Relaxed structures: Fm-3m CaO(100) on Fddd RuAl2(001)

5 cells of CaO(100) on 3 of RuAl2(001), with [001] along [100]; the film is strained by −0.3% and −1.9% in the plane and +0.8% along its normal. The learned potential PET-MAD placed the film on the substrate, for up to three pairs of terminations. DFT then relaxed up to 6 Å on each side of the interface, with the rest of the substrate held and the rest of the film rigid, and the same atoms of each slab alone.

The interface (66 Al, 40 Ca, 40 O and 33 Ru atoms), relaxed in r2SCAN+rVV10:
179
Lattice="-2.3885 4.0471 0 -9.0918 -8.0941 0 0 0 56" pbc="T T F"
Al -10.35 -4.707 7.133
Al -5.727 -4.707 7.133
Al -7.994 -3.393 7.136
Al -3.492 -0.66 7.133
Al -5.76 0.654 7.136
Al -1.137 0.654 7.136
Ru -7.975 -6.074 7.335
Ru -5.74 -2.027 7.335
Ru -3.506 2.02 7.335
Al -9.128 -5.375 9.401
Al -9.221 -2.726 9.403
Al -4.598 -2.726 9.403
Al -6.893 -1.328 9.401
Al -2.271 -1.328 9.401
Al -2.363 1.321 9.403
Ru -6.86 -4.051 9.48
Ru -4.625 -0.004 9.48
Ru -2.391 4.043 9.48
Al -9.149 -6.76 11.608
Al -6.802 -5.385 11.608
Ru -9.17 -4.049 11.637
Al -6.915 -2.713 11.608
Al -4.567 -1.338 11.608
Ru -6.936 -0.002 11.637
Ru -2.313 -0.002 11.637
Al -4.68 1.334 11.608
Al -2.333 2.709 11.608
Al -8.029 -4.739 13.799
Al -10.309 -3.356 13.799
Al -5.686 -3.356 13.799
Ru -8.052 -2.023 13.799
Ru -3.429 -2.023 13.799
Al -5.795 -0.692 13.799
Al -1.172 -0.692 13.799
Al -3.451 0.691 13.799
Ru -1.194 2.023 13.799
Ru -7.975 -6.071 15.992
Al -10.341 -4.739 15.992
Al -5.718 -4.739 15.992
Al -7.997 -3.356 15.992
Ru -5.74 -2.023 15.992
Al -3.483 -0.692 15.992
Al -5.763 0.692 15.992
Al -1.14 0.692 15.992
Ru -3.506 2.023 15.992
Al -9.114 -5.379 18.185
Ru -6.857 -4.047 18.185
Al -9.223 -2.715 18.185
Al -4.6 -2.715 18.185
Al -6.88 -1.332 18.185
Al -2.257 -1.332 18.185
Ru -4.623 0 18.185
Ru 0 0 18.185
Al -2.366 1.332 18.185
Al -9.146 -6.762 20.378
Al -6.803 -5.379 20.378
Ru -9.169 -4.047 20.378
Ru -4.546 -4.047 20.378
Al -6.912 -2.715 20.378
Al -4.569 -1.332 20.378
Ru -2.312 0 20.378
Al -4.677 1.332 20.378
Al -2.334 2.715 20.378
Al -8.029 -4.739 22.571
Al -10.309 -3.356 22.571
Al -5.686 -3.356 22.571
Ru -8.052 -2.023 22.571
Ru -3.429 -2.023 22.571
Al -5.795 -0.692 22.571
Al -1.172 -0.692 22.571
Al -3.451 0.691 22.571
Ru -1.194 2.023 22.571
Al -10.358 -4.743 24.735
Ru -5.74 -2.023 24.744
Al -1.123 0.695 24.735
Ru -7.979 -6.073 24.757
Al -5.744 -4.725 24.751
Al -8.042 -3.338 24.81
Al -3.438 -0.709 24.81
Al -5.737 0.678 24.751
Ru -3.501 2.026 24.757
Al -9.132 -5.309 26.906
Ru -6.89 -4.055 26.924
Al -4.617 -2.722 26.916
Al -6.863 -1.324 26.916
Ru -4.59 0.009 26.924
Ru 0 0 26.923
Al -2.348 1.263 26.906
Al -9.215 -2.614 27.138
Al -2.265 -1.432 27.138
Al -9.014 -6.74 29.031
Ru -4.546 -4.046 29.007
Al -2.467 2.694 29.031
Al -6.883 -2.751 29.1
Al -4.597 -1.295 29.101
Ru -9.172 -4.14 29.187
Ru -2.309 0.094 29.188
Al -6.697 -5.3 29.902
Al -4.783 1.254 29.902
O -6.65 -5.297 31.836
O -4.83 1.252 31.836
Ca -4.546 -4.046 31.963
Ca -8.724 -6.509 32.086
Ca -7.801 -3.241 32.093
Ca -3.678 -0.804 32.093
Ca -2.755 2.464 32.086
O -9.836 -4.436 32.223
O -1.643 0.391 32.223
O -5.74 -2.022 32.286
O -8.633 -6.457 34.499
Ca -6.594 -5.256 34.5
Ca -9.855 -4.45 34.51
O -4.545 -4.046 34.496
O -7.807 -3.244 34.484
Ca -5.74 -2.022 34.501
O -3.672 -0.801 34.484
Ca -1.625 0.405 34.509
Ca -4.886 1.211 34.5
O -2.846 2.412 34.499
Ca -8.66 -6.474 36.898
O -6.603 -5.26 36.898
O -9.854 -4.451 36.898
Ca -4.545 -4.046 36.898
Ca -7.797 -3.236 36.898
O -5.74 -2.022 36.898
Ca -3.683 -0.808 36.898
O -1.625 0.406 36.898
O -4.877 1.215 36.898
Ca -2.82 2.429 36.898
O -8.66 -6.474 39.315
Ca -6.603 -5.26 39.315
Ca -9.854 -4.451 39.315
O -4.545 -4.046 39.315
O -7.797 -3.236 39.315
Ca -5.74 -2.022 39.315
O -3.683 -0.808 39.315
Ca -1.625 0.406 39.315
Ca -4.877 1.215 39.315
O -2.82 2.429 39.315
Ca -8.66 -6.474 41.731
O -6.603 -5.26 41.731
O -9.854 -4.451 41.731
Ca -4.545 -4.046 41.731
Ca -7.797 -3.236 41.731
O -5.74 -2.022 41.731
Ca -3.683 -0.808 41.731
O -1.625 0.406 41.731
O -4.877 1.215 41.731
Ca -2.82 2.429 41.731
O -8.66 -6.474 44.148
Ca -6.603 -5.26 44.148
Ca -9.854 -4.451 44.148
O -4.545 -4.046 44.148
O -7.797 -3.236 44.148
Ca -5.74 -2.022 44.148
O -3.683 -0.808 44.148
Ca -1.625 0.406 44.148
Ca -4.877 1.215 44.148
O -2.82 2.429 44.148
O -6.604 -5.26 46.539
O -9.855 -4.451 46.539
O -5.741 -2.022 46.539
O -1.626 0.406 46.539
O -4.878 1.215 46.539
Ca -8.659 -6.474 46.551
Ca -4.545 -4.046 46.551
Ca -7.797 -3.237 46.551
Ca -3.682 -0.808 46.551
Ca -2.819 2.429 46.551
O -8.661 -6.476 48.899
Ca -6.603 -5.262 48.935
Ca -9.854 -4.452 48.935
O -4.546 -4.048 48.899
O -7.798 -3.239 48.899
Ca -5.74 -2.024 48.935
O -3.684 -0.811 48.899
Ca -1.625 0.404 48.935
Ca -4.877 1.214 48.935
O -2.821 2.427 48.899

The strained slab of Fm-3m CaO(100) alone (40 Ca and 40 O atoms), relaxed in r2SCAN+rVV10:
80
Lattice="-2.3885 4.0471 0 -9.0918 -8.0941 0 0 0 30.24" pbc="T T F"
Ca -8.659 -6.473 6.719
O -6.602 -5.26 6.742
O -9.854 -4.45 6.742
Ca -4.545 -4.045 6.719
Ca -7.796 -3.236 6.719
O -5.739 -2.022 6.742
Ca -3.682 -0.808 6.719
O -1.625 0.406 6.742
O -4.877 1.216 6.742
Ca -2.819 2.43 6.719
O -8.659 -6.473 9.086
Ca -6.602 -5.259 9.096
Ca -9.854 -4.45 9.095
O -4.545 -4.045 9.086
O -7.796 -3.236 9.086
Ca -5.739 -2.022 9.095
O -3.682 -0.807 9.086
Ca -1.625 0.407 9.096
Ca -4.876 1.216 9.096
O -2.819 2.43 9.086
Ca -8.659 -6.473 11.496
O -6.602 -5.259 11.496
O -9.853 -4.449 11.496
Ca -4.545 -4.045 11.496
Ca -7.796 -3.235 11.496
O -5.739 -2.021 11.496
Ca -3.682 -0.807 11.496
O -1.625 0.407 11.496
O -4.876 1.217 11.496
Ca -2.819 2.431 11.496
O -8.659 -6.473 13.912
Ca -6.602 -5.259 13.912
Ca -9.853 -4.449 13.912
O -4.545 -4.045 13.912
O -7.796 -3.235 13.912
Ca -5.739 -2.021 13.912
O -3.682 -0.807 13.912
Ca -1.625 0.407 13.912
Ca -4.876 1.217 13.912
O -2.819 2.431 13.912
Ca -8.659 -6.473 16.329
O -6.602 -5.259 16.329
O -9.853 -4.449 16.329
Ca -4.545 -4.045 16.329
Ca -7.796 -3.235 16.329
O -5.739 -2.021 16.329
Ca -3.682 -0.807 16.329
O -1.625 0.407 16.329
O -4.876 1.217 16.329
Ca -2.819 2.431 16.329
O -8.659 -6.473 18.745
Ca -6.602 -5.259 18.745
Ca -9.853 -4.449 18.745
O -4.545 -4.045 18.745
O -7.796 -3.235 18.745
Ca -5.739 -2.021 18.745
O -3.682 -0.807 18.745
Ca -1.625 0.407 18.745
Ca -4.876 1.217 18.745
O -2.819 2.431 18.745
Ca -8.659 -6.473 21.149
O -6.603 -5.259 21.136
O -9.854 -4.449 21.136
Ca -4.544 -4.045 21.149
Ca -7.796 -3.235 21.149
O -5.74 -2.021 21.136
Ca -3.681 -0.807 21.149
O -1.626 0.407 21.136
O -4.877 1.217 21.136
Ca -2.818 2.431 21.149
O -8.66 -6.475 23.497
Ca -6.602 -5.26 23.533
Ca -9.853 -4.451 23.533
O -4.546 -4.047 23.497
O -7.797 -3.237 23.497
Ca -5.739 -2.023 23.533
O -3.683 -0.809 23.497
Ca -1.625 0.406 23.533
Ca -4.876 1.215 23.533
O -2.82 2.429 23.497
